Relaxed structures from a DFT study of a regular Ga-O bond near the interface of amorphous HfO2 on amorphous InGaZnO4

They can include metastable forms and reference structures, such as a clean host or a free molecule. Learned potentials proposed many of the starting structures, and made any amorphous part.

A reaction's end (Ga20H2Hf40In20O160Zn20), relaxed in r2SCAN:
262
Lattice="11 0 0 0 11 0 0 0 26.3517" pbc="T T T"
O 7.87 1.047 0.051
O 6.066 8.399 0.097
In 1.739 9.319 0.225
O 4.396 5.719 0.437
O 5.198 0.082 0.45
Ga 0.887 4.364 0.706
O 3.45 8.271 0.675
In 9.517 2.188 0.878
O 10.391 5.614 0.896
Zn 5.262 2.024 0.985
O 0.224 7.979 1.113
O 7.636 9.781 1.533
Zn 7.008 7.525 1.592
O 7.204 5.444 1.696
In 4.853 9.575 1.816
O 0.756 10.311 1.834
In 1.894 1.056 1.895
In 9.71 9.585 1.853
O 0.799 2.875 1.982
O 1.866 5.398 1.961
Zn 7.287 0.601 2.068
O 3.683 2.153 2.17
Ga 9.013 5.528 2.248
In 3.664 6.612 2.223
O 6.656 2.427 2.34
O 8.813 7.475 2.306
Ga 0.668 6.784 2.463
O 9.277 0.864 2.632
O 9.243 3.672 2.641
Zn 2.938 3.776 2.833
O 5.393 7.763 2.778
O 3.212 10.461 2.814
Zn 6.22 4.209 2.882
O 1.991 7.844 3.135
O 4.522 4.851 3.414
O 5.856 10.871 3.384
O 10.482 5.943 3.641
Ga 1.619 9.637 3.556
Zn 4.242 0.953 3.699
In 0.116 3.852 3.789
Zn 8.165 2.463 3.854
O 10.364 9.312 3.918
O 1.236 0.653 4.079
O 2.013 4.008 4.545
O 7.705 5.996 4.532
In 9.161 7.619 4.516
In 10.21 0.393 4.588
In 5.842 7.204 4.748
Ga 6.855 10.395 4.824
O 3.723 6.813 4.868
O 6.783 3.286 5.025
O 7.333 8.675 4.975
O 8.186 0.689 5.219
O 10.194 2.642 5.185
O 3.761 1.75 5.379
O 2.109 9.475 5.4
In 3.706 4.787 5.463
Ga 7.299 4.818 5.896
Ga 3.017 8.01 6.023
In 2.042 0.644 6.072
Zn 5.451 2.163 6.071
O 5.979 0.095 6.301
O 5.669 5.617 6.303
O 9.931 7.532 6.475
O 10.99 10.746 6.487
O 4.767 8.466 6.653
Zn 0.417 8.802 6.755
Ga 10.631 3.063 6.932
Ga 7.756 0.973 7.079
O 1.846 7.425 7.289
O 0.102 4.779 7.365
O 8.377 4.876 7.389
Ga 4.878 10.133 7.426
O 3.337 4.441 7.471
O 1.009 1.94 7.591
Ga 9.787 6.096 7.57
O 6.492 2.233 7.705
Zn 5.545 6.983 7.71
O 3.152 10.734 7.7
O 9.21 2.159 7.763
Zn 1.799 5.597 7.96
O 8.474 10.591 8.065
In 10.421 0.387 8.432
O 7.171 7.273 8.681
O 0.604 9.506 8.817
In 7.834 3.437 8.963
Ga 4.408 4.436 9.03
O 5.756 10.359 8.995
Zn 2.095 2.288 9.102
O 4.466 6.364 9.19
Ga 2.372 10.008 9.238
O 10.224 6.691 9.321
In 7.555 9.186 9.252
Zn 5.516 1.324 9.428
O 3.984 2.648 9.438
O 6.163 4.5 9.829
O 2.177 5.518 9.93
O 3.606 8.859 9.967
Ga 10.891 8.329 10.067
O 2.096 0.481 10.254
O 7.134 1.969 10.328
O 10.108 0.958 10.384
Ga 3.132 7.083 10.438
O 9.131 3.959 10.543
In 6.309 6.556 10.534
O 9.268 9.056 10.589
Ga 9.563 5.723 10.761
O 1.512 2.827 10.94
O 1.35 7.926 11.139
O 6.462 8.729 11.096
Ga 4.879 9.748 11.108
O 5.008 0.554 11.252
In 8.34 0.691 11.361
Ga 1.504 4.559 11.394
Zn 0.627 0.672 11.585
In 3.38 1.776 11.555
O 8.146 6.469 11.623
O 4.5 6.635 11.804
Zn 6.394 3.129 11.869
O 10.895 5.284 11.97
O 4.499 3.366 12.179
H 2.733 5 12.341
In 9.658 3.316 12.536
In 8.547 8.474 12.517
O 0.187 10.028 12.578
Ga 4.489 5.078 12.813
O 4.161 9.348 12.797
O 7.807 2.179 12.926
H 2.333 6.129 12.885
Ga 0.957 8.433 12.978
O 8.077 10.537 13.015
O 10.65 1.628 13.168
O 2.487 1 13.283
O 6.305 4.71 13.31
O 10.354 7.533 13.436
O 1.946 6.79 13.505
Zn 5.513 8.285 13.529
O 1.026 3.956 13.72
Zn 7.727 5.929 13.875
O 7.234 7.756 13.913
Zn 10.132 10.782 13.945
O 9.28 4.666 14.091
Zn 3.22 10.356 14.124
Hf 0.096 5.742 14.228
Hf 1.317 2.148 14.467
Hf 7.335 1.005 14.654
O 4.14 5.499 14.652
O 1.823 8.845 14.744
O 5.598 2.304 15.091
Hf 3.004 7.183 15.345
Hf 5.621 4.297 15.384
O 4.724 8.218 15.364
O 8.854 10.892 15.423
O 0.566 0.31 15.5
O 5.998 10.849 15.712
O 8.345 2.385 15.75
O 2.781 2.61 15.847
O 1.572 5.748 15.832
O 7.264 5.303 15.889
O 0 2.77 15.983
O 10.107 6.03 16.01
O 3.267 10.769 16.028
Hf 9.127 4.258 16.297
Hf 4.457 1.298 16.521
Hf 9.916 1.14 16.596
Hf 1.284 9.779 16.713
Hf 5.858 9.067 16.809
O 7.523 8.064 16.929
O 10.809 8.278 17.144
O 2.416 7.887 17.169
O 5.26 4.263 17.32
Hf 1.718 3.34 17.506
Hf 0.576 6.431 17.496
O 10.858 4.346 17.681
O 10.468 10.612 17.837
O 5.097 7.417 17.912
O 5.808 1.473 18.024
O 8.28 4.556 18.065
Hf 6.751 6.1 18.106
Hf 9.033 8.754 18.147
O 9.301 1.976 18.333
O 3.423 2.267 18.266
O 2.234 10.291 18.35
O 5.084 9.93 18.534
O 7.933 10.399 18.549
O 2.09 5.146 18.557
O 0.984 2.006 18.727
Hf 3.539 8.508 19.02
Hf 5.187 3.224 19.137
O 8.128 7.16 19.181
Hf 9.836 3.763 19.354
O 10.58 6.122 19.354
Hf 6.294 0.27 19.748
Hf 9.667 0.413 19.665
Hf 2.541 0.841 19.7
O 5.839 5.269 19.674
O 1.65 7.767 19.684
O 9.965 8.948 19.983
O 6.817 2.487 20.149
O 4.535 1.273 20.374
Hf 1.387 5.763 20.397
O 0.51 0.161 20.63
O 8.662 4.765 20.607
O 2.985 9.917 20.615
O 4.26 7.589 20.654
O 9.685 2.189 20.794
O 4.14 3.836 20.784
O 0.433 4.033 20.759
O 8.093 0.174 20.919
Hf 9.251 6.694 20.932
Hf 0.789 9.116 21.05
O 2.263 1.994 21.401
O 5.971 9.932 21.442
Hf 4.679 5.717 21.578
Hf 7.496 3.523 21.724
O 0.164 7.028 21.762
O 7.877 7.837 21.842
Hf 0.378 2.23 21.893
O 2.555 5.941 22
Hf 4.111 2.334 22.321
O 6.519 5.207 22.275
Hf 4.178 9.221 22.258
Hf 7.888 9.783 22.391
O 2.079 8.689 22.608
O 10.064 9.551 22.571
O 4.016 0.218 22.837
O 6.141 2.405 22.869
O 8.972 5.709 22.9
O 5.091 7.39 23.091
O 4.158 4.29 23.208
O 8.675 2.936 23.265
O 0.613 0.812 23.461
O 0.388 3.396 23.531
Hf 1.53 6.967 23.468
Hf 7.247 6.734 23.562
O 8.514 0.129 24.003
O 7.268 8.765 24.115
O 3.258 2.119 24.291
Hf 9.686 4.427 24.354
Hf 10.389 10.422 24.374
O 6.119 0.299 24.548
O 3.955 9.263 24.515
Hf 7.29 2.001 24.584
O 0.096 6.022 24.618
O 2.955 6.338 24.708
Hf 4.121 0.241 24.862
O 5.891 5.827 24.875
O 0.609 8.629 24.882
Hf 1.2 2.067 25.012
Hf 4.02 4.351 25.177
O 8.47 6.343 25.3
Hf 4.583 7.415 25.323
O 8.254 3.592 25.645
O 5.581 3.049 25.706
Hf 7.264 10.029 25.786
O 10.781 0.822 25.921
O 10.752 3.36 25.93
Hf 10.149 7.279 25.876
O 9.3 9.26 25.906
O 2.272 3.694 26.004
O 2.377 0.39 26.104
Zn 6.9 4.876 26.236

A reaction's end (Ga20H2Hf40In20O160Zn20), relaxed in r2SCAN:
262
Lattice="11 0 0 0 11 0 0 0 26.3517" pbc="T T T"
O 7.861 1.075 0.063
O 6.038 8.427 0.114
In 1.713 9.342 0.234
O 4.365 5.737 0.444
O 5.171 0.113 0.466
Ga 0.861 4.369 0.718
O 3.423 8.292 0.675
In 9.52 2.193 0.89
O 10.372 5.63 0.893
Zn 5.224 2.052 0.996
O 0.196 7.995 1.122
O 7.615 9.807 1.539
Zn 6.964 7.527 1.598
O 7.168 5.455 1.691
In 4.828 9.592 1.82
O 0.73 10.325 1.848
In 1.869 1.071 1.903
In 9.683 9.59 1.859
O 0.74 2.871 1.984
O 1.831 5.392 1.994
Zn 7.256 0.629 2.066
O 3.645 2.18 2.193
Ga 8.982 5.542 2.233
In 3.626 6.626 2.217
O 8.772 7.484 2.308
O 6.609 2.451 2.36
Ga 0.636 6.796 2.471
O 9.244 0.892 2.648
O 9.211 3.694 2.639
O 5.347 7.775 2.792
O 3.188 10.473 2.83
Zn 2.934 3.799 2.895
Zn 6.177 4.239 2.896
O 1.969 7.854 3.131
O 5.831 10.888 3.391
O 4.494 4.898 3.467
O 10.445 5.96 3.646
Ga 1.6 9.644 3.571
Zn 4.218 0.967 3.709
Zn 8.135 2.481 3.848
In 0.086 3.874 3.788
O 10.316 9.321 3.925
O 1.21 0.652 4.091
O 7.648 6.012 4.537
In 9.107 7.63 4.518
In 10.177 0.407 4.59
O 1.976 4.015 4.586
In 5.772 7.21 4.763
Ga 6.823 10.405 4.832
O 3.653 6.83 4.938
O 6.763 3.289 5.039
O 7.277 8.678 4.988
O 8.154 0.7 5.226
O 10.166 2.667 5.188
O 3.725 1.767 5.387
O 2.048 9.459 5.43
In 3.633 4.818 5.552
Ga 7.248 4.833 5.894
In 2.008 0.654 6.081
Zn 5.419 2.182 6.06
Ga 2.973 8.024 6.108
O 5.951 0.111 6.315
O 5.62 5.62 6.323
O 9.894 7.544 6.476
O 10.948 10.77 6.489
O 4.738 8.477 6.695
Zn 0.369 8.824 6.761
Ga 10.605 3.083 6.933
Ga 7.719 0.991 7.08
O 0.052 4.794 7.418
O 8.317 4.91 7.399
O 1.8 7.452 7.386
Ga 4.857 10.15 7.451
O 0.977 1.957 7.587
O 3.257 4.516 7.574
Ga 9.737 6.122 7.584
O 6.444 2.257 7.708
Zn 5.534 6.981 7.73
O 3.125 10.746 7.691
O 9.17 2.189 7.761
Zn 1.719 5.633 8.083
O 8.444 10.611 8.063
In 10.386 0.413 8.432
O 7.178 7.285 8.686
O 0.566 9.546 8.819
In 7.78 3.472 8.928
O 5.732 10.404 9.019
Zn 1.999 2.312 9.14
Ga 2.345 10.016 9.23
Ga 4.181 4.546 9.255
O 4.493 6.448 9.259
O 10.234 6.685 9.327
In 7.544 9.208 9.258
Zn 5.481 1.399 9.409
O 3.911 2.695 9.53
O 6.085 4.485 10.005
O 3.603 8.902 9.957
O 2.37 5.412 10.099
Ga 10.877 8.345 10.063
O 2.108 0.49 10.251
O 7.147 1.958 10.291
O 10.089 0.955 10.394
Ga 3.123 7.146 10.532
O 8.986 3.976 10.605
In 6.311 6.603 10.551
O 9.257 9.049 10.597
Ga 9.608 5.701 10.777
O 1.327 2.783 10.932
O 1.369 7.909 11.065
O 6.457 8.794 11.09
Ga 4.867 9.827 11.062
O 4.973 0.659 11.218
In 8.323 0.666 11.362
In 3.341 1.863 11.541
Zn 0.631 0.625 11.554
Ga 1.683 4.434 11.636
O 8.161 6.447 11.615
Zn 6.769 3.365 11.701
O 10.978 5.234 11.906
O 4.524 6.754 11.874
O 3.475 3.937 12.128
In 9.855 3.251 12.468
In 8.566 8.445 12.549
O 0.31 9.979 12.572
O 4.161 9.407 12.746
O 7.925 2.176 12.894
Ga 4.449 5.233 12.888
H 5.752 0.61 13.044
Ga 1.046 8.342 12.955
O 8.198 10.508 13.034
O 6.172 4.536 13.147
O 10.781 1.575 13.192
O 2.656 1.046 13.323
O 1.997 6.715 13.447
O 10.376 7.504 13.356
Zn 5.457 8.232 13.444
O 1.16 3.936 13.586
H 5.638 0.207 13.676
Zn 7.734 5.806 13.713
O 7.171 7.637 13.821
Zn 10.232 10.738 13.929
O 9.371 4.632 13.989
Hf 0.211 5.746 14.132
Zn 3.225 10.325 14.138
Hf 1.432 2.139 14.468
Hf 7.42 1.005 14.66
O 4.239 5.543 14.712
O 1.827 8.874 14.748
O 5.659 2.305 15.139
Hf 2.971 7.162 15.272
O 4.695 8.242 15.305
Hf 5.651 4.278 15.426
O 8.969 10.92 15.415
O 0.674 0.349 15.523
O 8.438 2.402 15.728
O 7.331 5.236 15.675
O 2.876 2.647 15.849
O 1.634 5.679 15.834
O 6.119 10.872 15.803
O 0.097 2.833 15.928
O 10.188 6.053 15.911
O 3.364 10.753 16.041
Hf 9.175 4.307 16.203
Hf 10.011 1.196 16.583
Hf 4.514 1.291 16.551
Hf 1.291 9.764 16.717
Hf 5.814 9.063 16.773
O 7.497 8.084 16.932
O 2.386 7.882 17.141
O 10.789 8.294 17.137
O 5.369 4.337 17.359
Hf 1.751 3.388 17.474
Hf 0.584 6.445 17.45
O 10.867 4.372 17.655
O 10.472 10.638 17.834
O 5.065 7.434 17.915
O 8.289 4.655 17.967
O 5.841 1.51 18.064
Hf 9.023 8.791 18.142
Hf 6.725 6.142 18.163
O 9.319 2.019 18.306
O 3.458 2.314 18.27
O 2.249 10.303 18.343
O 5.088 9.952 18.529
O 1.014 2.007 18.646
O 2.096 5.177 18.556
O 7.95 10.439 18.578
Hf 3.527 8.531 19.015
Hf 5.201 3.252 19.166
O 8.101 7.221 19.203
Hf 9.809 3.821 19.311
O 10.573 6.157 19.322
Hf 9.646 0.461 19.647
Hf 2.539 0.875 19.685
O 5.824 5.332 19.719
O 1.647 7.805 19.69
Hf 6.292 0.281 19.756
O 9.963 8.95 19.982
O 6.826 2.542 20.178
O 4.539 1.303 20.383
Hf 1.371 5.797 20.377
O 8.617 4.819 20.547
O 0.492 0.202 20.612
O 2.972 9.957 20.617
O 0.413 4.063 20.724
O 4.246 7.629 20.662
O 9.669 2.244 20.77
O 4.141 3.861 20.796
O 8.09 0.205 20.937
Hf 9.246 6.732 20.914
Hf 0.776 9.154 21.044
O 2.251 2.026 21.387
O 5.966 9.949 21.451
Hf 4.66 5.751 21.596
Hf 7.524 3.574 21.746
O 0.149 7.051 21.757
Hf 0.361 2.269 21.877
O 7.884 7.856 21.865
O 2.536 5.961 21.99
Hf 4.107 2.361 22.324
O 6.498 5.231 22.295
Hf 4.162 9.25 22.256
Hf 7.878 9.807 22.399
O 2.062 8.715 22.607
O 10.055 9.579 22.572
O 4.008 0.249 22.842
O 6.144 2.449 22.882
O 8.944 5.673 22.872
O 5.072 7.412 23.096
O 4.135 4.315 23.216
O 8.697 2.923 23.267
O 0.591 0.842 23.453
O 0.391 3.427 23.523
Hf 1.515 6.988 23.455
Hf 7.235 6.749 23.567
O 8.497 0.144 24.017
O 7.24 8.787 24.124
O 3.243 2.145 24.298
Hf 9.674 4.448 24.353
Hf 10.38 10.445 24.374
O 3.942 9.29 24.515
O 6.103 0.329 24.566
Hf 7.293 2.017 24.58
O 0.08 6.047 24.607
O 2.936 6.362 24.708
Hf 4.105 0.266 24.869
O 5.876 5.863 24.891
O 0.594 8.655 24.886
Hf 1.184 2.09 25.003
Hf 3.987 4.373 25.182
O 8.47 6.371 25.274
Hf 4.563 7.441 25.321
O 8.225 3.625 25.624
O 5.554 3.089 25.73
Hf 7.25 10.049 25.793
O 10.774 0.837 25.922
O 10.73 3.373 25.926
Hf 10.137 7.301 25.87
O 9.284 9.28 25.91
O 2.246 3.712 26.014
O 2.361 0.41 26.113
Zn 6.838 4.853 26.244

A reaction's end (Ga20H2Hf40In20O160Zn20), relaxed in r2SCAN:
262
Lattice="11 0 0 0 11 0 0 0 26.3517" pbc="T T T"
O 7.854 1.068 0.056
O 6.054 8.422 0.107
In 1.726 9.342 0.232
O 4.388 5.743 0.444
O 5.185 0.106 0.453
Ga 0.879 4.389 0.71
O 3.438 8.294 0.682
In 9.501 2.216 0.879
O 10.382 5.642 0.908
Zn 5.249 2.046 0.988
O 0.213 8.005 1.12
O 7.628 9.806 1.54
Zn 7.001 7.561 1.608
O 7.197 5.477 1.706
In 4.84 9.601 1.82
O 0.744 10.338 1.843
In 1.884 1.084 1.898
In 9.701 9.609 1.864
O 0.793 2.905 1.99
O 1.858 5.426 1.966
Zn 7.276 0.627 2.07
O 3.673 2.18 2.176
In 3.657 6.639 2.231
O 6.647 2.457 2.338
Ga 9.005 5.559 2.264
O 8.807 7.506 2.324
Ga 0.66 6.811 2.47
O 9.264 0.898 2.64
O 9.236 3.703 2.65
Zn 2.928 3.803 2.84
O 5.383 7.794 2.791
O 3.201 10.49 2.816
Zn 6.207 4.237 2.88
O 1.98 7.873 3.145
O 4.512 4.879 3.42
O 5.847 10.901 3.389
Ga 1.609 9.668 3.563
Zn 4.229 0.979 3.705
O 10.477 5.973 3.655
Zn 8.154 2.491 3.85
In 0.109 3.881 3.796
O 10.358 9.344 3.933
O 1.23 0.687 4.087
O 7.701 6.031 4.541
In 9.159 7.649 4.537
In 10.207 0.429 4.598
O 2.006 4.037 4.554
In 5.836 7.236 4.761
Ga 6.848 10.425 4.827
O 3.717 6.843 4.875
O 6.781 3.317 5.026
O 7.329 8.707 4.986
O 8.183 0.718 5.225
O 10.197 2.675 5.201
O 3.756 1.781 5.386
O 2.112 9.517 5.403
In 3.698 4.817 5.47
Ga 7.295 4.849 5.9
Ga 3.007 8.045 6.022
In 2.038 0.678 6.084
Zn 5.452 2.188 6.068
O 5.974 0.121 6.306
O 5.663 5.643 6.312
O 9.915 7.572 6.507
O 10.989 10.786 6.503
O 4.76 8.489 6.663
Zn 0.406 8.844 6.774
Ga 10.635 3.105 6.945
Ga 7.762 1.003 7.081
O 1.832 7.472 7.287
O 0.1 4.819 7.389
O 8.382 4.902 7.388
Ga 4.872 10.159 7.432
O 3.33 4.497 7.482
O 1.008 1.979 7.614
Ga 9.78 6.132 7.6
O 6.495 2.261 7.701
Zn 5.518 7.004 7.727
O 3.149 10.765 7.713
O 9.215 2.19 7.77
Zn 1.796 5.654 7.978
O 8.483 10.635 8.084
In 10.429 0.437 8.457
O 7.175 7.281 8.665
O 0.596 9.551 8.836
In 7.838 3.468 8.955
Ga 4.414 4.466 9.03
O 5.766 10.382 8.993
Zn 2.086 2.344 9.129
O 4.475 6.388 9.235
In 7.562 9.193 9.22
Ga 2.371 10.036 9.251
Zn 5.514 1.359 9.416
O 3.988 2.679 9.426
O 10.24 6.72 9.359
O 6.17 4.514 9.827
O 2.167 5.596 9.938
O 3.615 8.888 9.963
Ga 10.887 8.377 10.095
O 2.083 0.515 10.264
O 7.136 1.999 10.322
O 10.094 1.003 10.424
O 9.153 3.981 10.517
In 6.333 6.56 10.531
Ga 3.13 7.134 10.507
O 9.255 9.104 10.592
Ga 9.626 5.723 10.799
O 1.554 2.886 10.972
O 6.489 8.752 11.079
Ga 4.9 9.774 11.095
O 5.029 0.58 11.24
O 1.351 7.976 11.151
In 8.287 0.66 11.323
Ga 1.603 4.63 11.421
Zn 0.621 0.668 11.597
In 3.382 1.78 11.563
O 8.174 6.458 11.618
O 4.554 6.691 11.843
Zn 6.382 3.146 11.871
O 10.926 5.183 12.039
O 4.499 3.366 12.183
H 2.753 5.118 12.376
In 9.612 3.286 12.485
In 8.481 8.48 12.499
O 0.208 10.042 12.61
Ga 4.423 5.091 12.796
O 4.165 9.357 12.76
O 7.802 2.169 12.915
Ga 0.975 8.421 13.016
O 8.094 10.551 13.019
O 10.736 1.713 13.194
O 2.544 0.955 13.297
O 6.279 4.728 13.297
O 10.286 7.564 13.403
Zn 5.425 8.137 13.446
O 1.84 6.799 13.568
Zn 7.741 5.913 13.85
O 1.31 3.963 13.87
O 7.181 7.728 13.885
Zn 10.085 10.766 13.921
O 9.328 4.636 14.072
Hf 0.089 5.841 14.2
Zn 3.282 10.293 14.157
H 2.113 4.311 14.295
Hf 1.351 1.942 14.545
Hf 7.33 1.018 14.662
O 4.078 5.428 14.654
O 1.814 8.926 14.785
O 5.606 2.313 15.088
Hf 2.921 7.141 15.281
O 4.66 8.186 15.303
Hf 5.629 4.304 15.363
O 8.861 10.915 15.422
O 0.549 0.288 15.527
O 5.998 10.856 15.71
O 8.342 2.401 15.756
O 2.791 2.62 15.845
O 7.277 5.312 15.853
O 1.567 5.679 15.878
O 0.013 2.758 15.984
O 10.108 6.072 15.989
O 3.277 10.8 16.041
Hf 9.137 4.286 16.275
Hf 4.47 1.313 16.53
Hf 9.901 1.164 16.621
Hf 1.265 9.744 16.737
Hf 5.792 9.044 16.751
O 7.485 8.102 16.923
O 2.367 7.875 17.153
O 10.773 8.286 17.165
O 5.289 4.275 17.312
Hf 1.707 3.367 17.497
Hf 0.567 6.443 17.512
O 10.839 4.362 17.668
O 5.061 7.411 17.891
O 10.444 10.627 17.857
O 5.81 1.484 18.032
O 8.275 4.584 18.046
Hf 6.727 6.104 18.101
Hf 8.997 8.775 18.155
O 9.283 2.001 18.347
O 3.42 2.288 18.261
O 2.229 10.289 18.353
O 5.076 9.925 18.507
O 2.074 5.152 18.577
O 7.935 10.435 18.58
O 0.98 2.023 18.715
Hf 3.525 8.509 19.011
Hf 5.179 3.24 19.138
O 8.101 7.174 19.174
Hf 9.817 3.798 19.354
O 10.564 6.118 19.358
Hf 6.275 0.271 19.747
Hf 9.637 0.44 19.678
Hf 2.527 0.856 19.692
O 5.823 5.284 19.672
O 1.629 7.774 19.678
O 9.941 8.921 19.997
O 6.802 2.503 20.154
O 4.519 1.283 20.369
Hf 1.373 5.773 20.411
O 0.485 0.172 20.628
O 8.636 4.793 20.604
O 4.242 7.597 20.649
O 2.971 9.927 20.613
O 9.661 2.219 20.804
O 4.129 3.848 20.787
O 0.418 4.045 20.764
O 8.07 0.199 20.942
Hf 9.235 6.726 20.928
Hf 0.772 9.126 21.047
O 2.247 2.002 21.396
O 5.952 9.937 21.437
Hf 4.665 5.73 21.583
Hf 7.489 3.534 21.725
O 0.151 7.04 21.766
O 7.855 7.854 21.845
Hf 0.363 2.246 21.893
O 2.543 5.956 22.01
Hf 4.097 2.348 22.321
O 6.506 5.219 22.277
Hf 4.16 9.235 22.255
Hf 7.87 9.8 22.402
O 2.059 8.706 22.608
O 10.043 9.567 22.577
O 4.005 0.232 22.837
O 6.126 2.421 22.87
O 8.961 5.727 22.902
O 5.075 7.404 23.09
O 4.144 4.305 23.213
O 8.656 2.954 23.278
O 0.597 0.829 23.464
O 0.372 3.412 23.532
Hf 1.517 6.986 23.475
Hf 7.233 6.749 23.56
O 8.499 0.141 24.015
O 7.248 8.777 24.123
O 3.238 2.131 24.287
Hf 9.672 4.448 24.358
Hf 10.376 10.441 24.378
O 6.105 0.316 24.55
O 3.938 9.28 24.518
Hf 7.266 2.025 24.593
O 0.084 6.041 24.625
O 2.944 6.36 24.716
Hf 4.106 0.259 24.862
O 5.879 5.846 24.879
O 0.598 8.649 24.888
Hf 1.186 2.088 25.014
Hf 4.012 4.374 25.182
O 8.459 6.359 25.304
Hf 4.572 7.438 25.329
O 5.565 3.062 25.702
O 8.242 3.613 25.657
Hf 7.254 10.049 25.791
O 10.765 0.846 25.924
O 10.743 3.387 25.936
Hf 10.138 7.299 25.884
O 9.288 9.277 25.912
O 2.264 3.715 26.006
O 2.364 0.41 26.109
Zn 6.907 4.919 26.241
